Relaxed structures: Al3Ca on amorphous SiO2

The learned potential PET-MAD made the oxide and the electrode by melting and quenching. DFT then relaxed the atoms toward forces of 0.1 eV/Å.

A periodic stack of oxide and electrode (Al39Ca13O68Si34), relaxed in r2SCAN:
154
Lattice="10.5 0 0 0 10.5 0 0 0 26.1703" pbc="T T T"
Si 7.07 8.602 0.047
O 1.973 6.855 0.167
O 6.533 7.098 0.31
O 5.195 4.765 0.472
Si 3.122 7.846 0.744
Si 4.957 3.231 0.936
O 9.078 3.279 1.045
Si 10.43 4.192 1.101
O 6.426 2.612 1.198
Si 5.603 6.15 1.22
O 1.285 3.344 1.372
O 6.912 9.53 1.351
O 4.234 6.957 1.518
O 2.565 8.934 1.793
Si 7.868 2.648 1.94
O 2.279 1.04 2.055
O 3.896 3.201 2.168
O 8.255 1.132 2.302
Si 2.371 2.628 2.338
O 10.191 5.267 2.28
O 6.458 5.775 2.547
Si 7.713 10.141 2.613
O 8.966 9.166 2.84
Si 2.286 10.126 2.847
O 7.656 3.518 3.294
O 0.876 9.858 3.57
Si 7.177 4.987 3.767
Si 10.098 5.839 3.783
O 0.076 7.366 3.788
O 1.995 2.953 3.868
Si 10.131 8.906 3.928
O 6.733 10.162 3.89
O 3.408 10.258 4.005
O 8.531 5.745 4.284
O 4.654 7.106 4.537
O 0.646 5.052 4.724
O 6.035 4.859 4.937
Si 1.869 4.053 5.041
O 3.313 4.817 5.2
Si 4.671 5.651 5.308
O 9.567 9.158 5.413
Si 6.558 10.265 5.498
Si 3.643 10.466 5.597
O 5.157 0.546 5.775
O 10.392 1.121 5.994
Si 4.867 7.928 5.952
O 6.31 8.689 6.052
O 7.832 0.395 6.215
O 2.519 0.831 6.317
O 3.675 8.955 6.25
O 1.521 3.26 6.383
Si 9.412 10.383 6.591
Si 1.204 1.71 6.77
O 4.817 6.476 6.8
Ca 8.383 7.663 7.801
O 0.961 1.666 8.341
Ca 4.396 6.399 9.232
Al 0.506 6.658 9.221
Ca 0.706 10.145 9.179
Ca 10.397 3.138 9.643
Al 7.508 4.764 9.683
Al 7.058 2.059 10.148
Al 4.215 9.384 10.134
Al 4.564 1.512 10.206
Al 6.72 8.496 10.445
Al 9.394 8.206 10.796
Al 2.052 8.116 11.001
Al 1.93 5.476 11.236
Al 2.724 2.984 11.318
Al 5.15 4.234 11.311
Al 8.835 0.659 11.473
Al 9.608 5.519 11.455
Al 6.882 6.193 11.758
Al 2.768 0.318 11.888
Al 6.089 0.12 11.98
Al 7.932 3.464 12.28
Al 0.381 9.778 12.355
Ca 4.374 7.814 12.979
Ca 0.375 2.667 13.39
Al 3.242 4.766 13.403
Ca 7.968 8.526 13.446
Ca 4.952 2.31 13.796
Al 8.868 5.47 13.983
Ca 1.07 7.153 14.094
Al 7.937 1.048 14.232
Al 6.12 5.335 14.273
Al 2.481 0.036 14.514
Al 10.239 10.265 14.83
Al 5.51 10.049 14.905
Al 7.765 3.445 15.4
Al 3.732 6.106 15.622
Al 2.538 3.664 15.803
Al 10.374 4.514 15.914
Al 9.123 7.192 15.997
Al 6.224 7.526 16.002
Al 3.098 8.685 16.278
Al 8.035 9.767 16.363
Al 3.766 1.203 16.513
Al 6.503 1.411 16.688
Al 0.307 8.82 17.02
Ca 0.466 1.618 17.209
Al 8.26 5.194 17.426
Ca 5.241 4.145 17.466
Al 5.327 9.699 17.701
Ca 1.644 6.001 17.953
Al 4.563 7.257 18.125
Ca 7.583 8.003 18.878
O 8.559 5.905 19.123
Si 0.363 8.489 19.442
O 0.619 1.685 19.853
O 0.444 6.849 19.999
O 10.493 4.343 20.078
Si 9.703 5.776 20.228
O 1.475 9.541 20.18
O 9.432 8.801 20.37
Si 10.362 2.879 20.736
O 8.826 2.45 20.806
Si 1.217 0.471 20.861
O 6.275 2.355 21.346
O 7.878 0.027 21.434
O 2.438 1.25 21.613
Si 7.717 1.611 21.62
O 8.913 5.892 21.653
O 3.45 6.55 21.749
Si 9.236 9.676 21.729
O 10.491 0.188 21.917
O 6.337 6.838 21.931
O 2.98 3.957 22.142
O 0.574 2.937 22.201
Si 2.137 2.604 22.501
Si 7.571 5.947 22.571
Si 4.83 6.994 22.561
Si 6.41 3.004 22.874
O 6.936 4.509 22.866
Si 3.132 5.389 22.899
O 4.644 8.482 23.139
O 9.072 8.813 23.059
O 7.691 2.024 23.224
O 5.086 2.787 23.721
O 4.548 5.781 23.674
O 1.918 5.555 23.95
O 2.519 2.259 24.031
O 8.051 6.606 23.965
O 4.236 0.31 24.252
Si 9.094 7.799 24.314
Si 4.019 1.871 24.519
O 0.089 7.266 24.537
Si 4.696 9.299 24.531
O 6.22 9.299 25.038
Si 1.058 6.158 25.196
O 3.749 8.618 25.64
O 8.594 8.511 25.678
O 0.169 4.984 25.875
O 4.203 2.279 26.048

A periodic stack of oxide and electrode (Al39Ca13O68Si34), relaxed in r2SCAN:
154
Lattice="10.5 0 0 0 10.5 0 0 0 27.2842" pbc="T T T"
O 4.795 1.742 0.156
Si 9.257 7.902 1.018
O 7.815 8.621 1.105
Si 6.317 9.177 1.206
O 2.831 0.484 1.256
O 10.227 9.034 1.614
Si 5.372 1.619 1.652
O 6.163 0.219 1.802
O 9.54 6.548 1.895
O 6.012 3.046 2.201
O 5.64 8.123 2.213
O 0.682 0.747 2.414
O 3.794 4.729 2.534
O 1.639 6.42 2.533
Si 2.289 1.038 2.741
O 4.064 1.944 2.739
Si 10.209 10.069 2.828
Si 0.107 6.017 3.006
Si 4.678 3.492 3.088
O 0.078 4.405 3.236
O 8.745 0.163 3.321
Si 2.969 5.92 3.324
O 1.841 2.457 3.557
Si 5.478 7.734 3.746
O 4.005 7.06 3.8
O 2.772 10.402 3.845
Si 0.503 3.15 4.174
O 0.257 9.32 4.159
O 9.596 2.367 4.433
O 6.595 6.735 4.432
O 10.186 6.654 4.436
O 4.957 3.775 4.641
O 5.619 9.1 4.621
Si 8.632 1.083 4.664
O 2.354 5.328 4.676
O 7.076 1.478 5.016
Si 3.054 10.467 5.441
O 4.199 1.156 5.495
Si 0.154 9.711 5.712
O 0.974 3.475 5.759
O 9.402 0.282 5.916
Si 5.752 1.351 5.995
Si 6.885 6.546 6.044
Si 10.086 6.781 6.041
O 1.534 0.029 6.142
Si 1.909 4.798 6.121
Si 4.92 4.117 6.237
Si 5.408 9.118 6.248
O 3.758 9.234 6.31
O 8.493 6.415 6.421
O 6.04 5.245 6.543
O 10.397 8.322 6.497
O 0.782 5.851 6.711
O 3.398 4.444 6.768
O 6.175 7.816 6.809
O 6.026 0 6.874
O 5.568 2.728 6.897
Ca 0.023 2.085 7.796
Ca 5.502 2.204 9.238
Ca 2.459 9.118 9.5
Ca 8.552 5.589 9.563
Al 2.37 2.032 9.783
Al 8.582 2.465 10.334
Al 9.807 8.735 10.512
Al 0.549 3.927 10.598
Al 0.168 0.729 10.699
Al 7.098 8.096 10.671
Al 0.783 6.641 10.794
Al 3.319 6.439 10.99
Al 6.382 0.027 11.245
Al 3.732 3.665 11.443
Al 3.797 0.669 11.612
Al 4.489 8.537 11.976
Al 6.489 2.529 12.081
Al 8.951 4.152 12.395
Ca 5.889 5.624 12.44
Al 9.015 6.943 12.359
Al 1.51 2.186 12.486
Ca 1.539 9.051 13.051
Ca 8.834 0.569 13.192
Al 6.844 8.502 13.433
Ca 1.941 5.133 13.717
Al 5.15 0.06 13.908
Al 4.249 2.652 13.937
Al 7.194 3.517 14.468
Al 9.334 8.054 14.73
Al 9.384 5.285 14.808
Al 0.757 2.236 15.036
Al 7.038 6.478 15.248
Al 2.816 0.469 15.576
Al 4.865 4.88 15.646
Ca 4.23 8.079 15.573
Al 7.482 9.728 15.767
Al 0.114 10.12 15.819
Al 1.137 7.178 15.881
Al 8.822 1.915 16.074
Al 2.865 3.193 16.362
Ca 5.79 1.612 16.607
Al 0.326 4.444 16.805
Al 7.829 4.297 17.057
Al 5.982 6.487 17.686
Al 1.504 9.025 17.725
Ca 9.116 7.294 17.79
Al 6.119 9.211 18.122
Al 3.68 10.424 18.154
Al 5.512 4.07 18.345
Ca 0.718 1.598 18.381
Ca 2.79 5.694 18.38
Al 3.608 2.484 18.821
O 7.152 9.619 19.55
Si 0.36 9.104 19.943
O 0.211 0.223 20.5
O 9.365 8.472 20.458
O 6.971 7.321 20.731
Si 7.764 8.773 20.748
O 1.535 8.516 20.966
O 2.644 6.133 21.234
O 4.326 8.018 21.257
O 5.173 5.483 21.445
Si 5.633 7.043 21.579
Si 2.743 7.738 21.637
O 0.799 2.393 21.775
Si 0.38 0.834 21.982
O 3.124 3.687 21.971
Si 3.71 5.177 22.063
O 7.475 9.316 22.295
Si 1.729 3.331 22.713
O 1.392 0.064 23.048
O 9.61 0.621 23.032
O 6.019 7.322 23.137
O 0.938 4.687 23.17
O 2.551 7.871 23.249
O 3.802 5.647 23.628
Si 6.837 8.629 23.631
O 2.116 2.56 24.076
Si 0.166 0.006 24.162
Si 3.093 6.885 24.418
O 5.766 9.533 24.489
O 9.907 6.296 24.595
Si 0.655 5.256 24.678
O 7.985 8.14 24.668
O 10.409 9.025 24.739
O 1.886 6.168 25.241
Si 9.468 7.761 25.163
O 0.326 1.115 25.353
Si 1.265 2.453 25.444
O 3.989 7.773 25.435
O 0.489 3.897 25.608
Si 4.732 9.196 25.704
O 3.622 10.372 25.993
O 2.324 2.181 26.627
O 9.549 7.594 26.764
Si 3.35 1.031 27.105
O 5.597 9.084 27.069
